Relaxed structures from a DFT study of SiI3CH3 adsorbed on Si-terminated HfSi(210) (axes b < c < a)

They can include metastable forms and reference structures, such as a clean host or a free molecule. Learned potentials proposed many of the starting structures, and made any amorphous part.

A slab (CH3Hf24I3Si25), relaxed in rev-vdW-DF2 with the first 20 atoms held:
56
Lattice="11.48 0 0 -4.7718 9.3161 0 0 0 25" pbc="T T F"
Si 0.788 1.233 6
Si 4.815 4.577 6
Si -1.598 5.891 6
Si 2.429 9.235 6
Hf 9.566 1.217 6.156
Hf 3.223 2.393 6.156
Hf 7.18 5.875 6.156
Hf 0.837 7.051 6.156
Hf 6.514 2.595 6.669
Hf 0.172 3.771 6.669
Hf 4.129 7.253 6.669
Hf -2.214 8.428 6.669
Si 4.923 0.411 6.825
Si 8.95 3.754 6.825
Si 2.537 5.069 6.825
Si 6.564 8.412 6.825
Si 2.329 3.303 8.543
Si 7.395 4.618 8.543
Si -0.057 7.961 8.543
Si 5.009 9.276 8.543
Hf -1.629 5.76 8.73
Hf 0.738 1.117 8.757
Hf 4.694 4.602 8.755
Hf 2.303 9.273 8.751
Hf 4.036 1.343 9.23
Hf 6.784 7.146 9.208
Hf 9.185 2.484 9.252
Hf 1.645 5.992 9.263
Si -2.309 8.429 9.32
Si 6.463 2.508 9.401
Si 0.083 3.776 9.396
Si 4.066 7.178 9.369
Si -2.596 6.737 11.129
Hf 2.268 3.327 11.189
Hf 7.384 4.519 11.184
Hf -0.174 7.977 11.205
Hf 5.009 9.2 11.174
Si 4.977 3.298 11.347
Si 2.584 7.964 11.254
Si -0.138 2.096 11.371
Hf 1.597 0.089 11.615
Hf -0.816 4.791 11.724
Hf 4.439 5.886 11.678
Hf 6.758 1.175 11.77
Si 3.972 1.201 12.029
Si 6.721 7.224 12.018
Si 9.055 2.547 12.067
Si 1.7 5.819 12.157
I -1.058 6.814 13.994
Si 1.873 6.703 14.439
I 6.905 0.032 14.609
I 4.49 6.037 14.608
H 1.277 5.04 16.174
C 1.48 6.122 16.209
H 0.594 6.634 16.607
H 2.34 6.295 16.87

A slab (CH3Hf24I3Si25), relaxed in rev-vdW-DF2 with the first 20 atoms held:
56
Lattice="11.48 0 0 -4.7718 9.3161 0 0 0 25" pbc="T T F"
Si 0.788 1.233 6
Si 4.815 4.577 6
Si -1.598 5.891 6
Si 2.429 9.235 6
Hf 9.566 1.217 6.156
Hf 3.223 2.393 6.156
Hf 7.18 5.875 6.156
Hf 0.837 7.051 6.156
Hf 6.514 2.595 6.669
Hf 0.172 3.771 6.669
Hf 4.129 7.253 6.669
Hf -2.214 8.428 6.669
Si 4.923 0.411 6.825
Si 8.95 3.754 6.825
Si 2.537 5.069 6.825
Si 6.564 8.412 6.825
Si 2.329 3.303 8.543
Si 7.395 4.618 8.543
Si -0.057 7.961 8.543
Si 5.009 9.276 8.543
Hf 0.744 1.112 8.737
Hf -1.643 5.771 8.738
Hf 4.684 4.614 8.754
Hf 2.303 9.269 8.756
Hf 4.027 1.341 9.25
Hf 9.175 2.476 9.178
Hf 6.792 7.136 9.206
Hf 1.648 5.999 9.252
Si 6.447 2.525 9.351
Si 0.064 3.787 9.366
Si 4.072 7.179 9.393
Si -2.321 8.44 9.364
Si -0.141 2.141 11.199
Hf 2.253 3.362 11.184
Hf 7.41 4.5 11.206
Si -2.516 6.779 11.204
Hf -0.127 8.022 11.189
Hf 5.026 9.181 11.231
Si 4.962 3.326 11.36
Si 2.579 7.972 11.367
Hf 6.71 1.221 11.611
Hf 1.552 0.135 11.677
Hf -0.868 4.747 11.71
Hf 4.316 5.875 11.733
Si 9.05 2.442 11.886
Si 6.704 7.118 12.006
Si 3.967 1.206 12.077
Si 1.546 5.852 12.075
I 11.09 0.423 14.114
I 8.643 4.76 14.134
Si 6.97 7.025 14.433
I 4.619 5.883 14.714
H -2.912 7.849 16.148
C 7.593 7.341 16.206
H 7.722 6.387 16.736
H 6.889 7.982 16.753

A slab (CH3Hf24I3Si25), relaxed in rev-vdW-DF2 with the first 20 atoms held:
56
Lattice="11.48 0 0 -4.7718 9.3161 0 0 0 25" pbc="T T F"
Si 0.788 1.233 6
Si 4.815 4.577 6
Si -1.598 5.891 6
Si 2.429 9.235 6
Hf 9.566 1.217 6.156
Hf 3.223 2.393 6.156
Hf 7.18 5.875 6.156
Hf 0.837 7.051 6.156
Hf 6.514 2.595 6.669
Hf 0.172 3.771 6.669
Hf 4.129 7.253 6.669
Hf -2.214 8.428 6.669
Si 4.923 0.411 6.825
Si 8.95 3.754 6.825
Si 2.537 5.069 6.825
Si 6.564 8.412 6.825
Si 2.329 3.303 8.543
Si 7.395 4.618 8.543
Si -0.057 7.961 8.543
Si 5.009 9.276 8.543
Hf 0.749 1.107 8.742
Hf 4.693 4.611 8.739
Hf 2.3 9.279 8.737
Hf -1.654 5.778 8.769
Hf 4.028 1.354 9.208
Hf 1.634 5.994 9.21
Hf 6.802 7.147 9.244
Hf 9.175 2.491 9.26
Si 4.071 7.174 9.327
Si 6.461 2.519 9.405
Si 0.062 3.771 9.361
Si -2.301 8.429 9.4
Hf 2.248 3.365 11.148
Si -0.134 2.084 11.198
Hf 7.38 4.546 11.2
Si 2.608 7.944 11.215
Hf 5.006 9.158 11.16
Si 4.963 3.321 11.337
Hf -0.124 8.016 11.263
Si -2.52 6.755 11.393
Hf 4.353 5.886 11.605
Hf 6.665 1.164 11.74
Hf -0.774 4.768 11.712
Hf 1.523 0.113 11.751
Si 3.882 1.269 11.949
Si 1.649 5.871 12.003
Si 6.641 7.154 12.033
Si 8.993 2.492 12.087
Si 9.96 2.409 14.217
I 1.124 9.084 14.18
I 0.62 0.915 14.566
I -0.735 4.836 14.732
H 8.56 0.915 15.609
C 8.887 1.963 15.695
H 7.994 2.606 15.704
H 9.444 2.099 16.632

A slab (CH3Hf24I3Si25), relaxed in rev-vdW-DF2 with the first 20 atoms held:
56
Lattice="11.48 0 0 -4.7718 9.3161 0 0 0 25" pbc="T T F"
Si 0.788 1.233 6
Si 4.815 4.577 6
Si -1.598 5.891 6
Si 2.429 9.235 6
Hf 9.566 1.217 6.156
Hf 3.223 2.393 6.156
Hf 7.18 5.875 6.156
Hf 0.837 7.051 6.156
Hf 6.514 2.595 6.669
Hf 0.172 3.771 6.669
Hf 4.129 7.253 6.669
Hf -2.214 8.428 6.669
Si 4.923 0.411 6.825
Si 8.95 3.754 6.825
Si 2.537 5.069 6.825
Si 6.564 8.412 6.825
Si 2.329 3.303 8.543
Si 7.395 4.618 8.543
Si -0.057 7.961 8.543
Si 5.009 9.276 8.543
Hf 4.695 4.607 8.742
Hf -1.643 5.773 8.729
Hf 0.735 1.109 8.755
Hf 2.296 9.262 8.761
Hf 4.026 1.341 9.244
Hf 9.166 2.488 9.219
Hf 1.656 6.007 9.23
Hf 6.806 7.149 9.198
Si 6.445 2.512 9.351
Si 0.072 3.788 9.367
Si 4.08 7.182 9.353
Si -2.304 8.441 9.401
Si -0.155 2.155 11.215
Hf 2.274 3.305 11.177
Hf 7.375 4.517 11.162
Si -2.562 6.732 11.184
Hf -0.13 7.977 11.242
Hf 5.016 9.185 11.282
Si 4.967 3.294 11.351
Si 2.599 7.97 11.411
Hf 6.741 1.232 11.622
Hf 4.389 5.874 11.591
Hf -0.796 4.806 11.721
Hf 1.517 0.052 11.821
Si 1.736 5.777 11.944
Si 9.042 2.59 12.01
Si 6.679 7.093 11.968
Si 3.972 1.176 12.081
I 10.907 0.564 14.094
I -0.499 6.697 14.072
Si -2.797 8.265 14.31
H 3.496 0.541 15.45
I 7.357 6.38 15.435
C -2.113 9.232 15.8
H 1.88 0.575 16.209
H -1.764 8.567 16.601
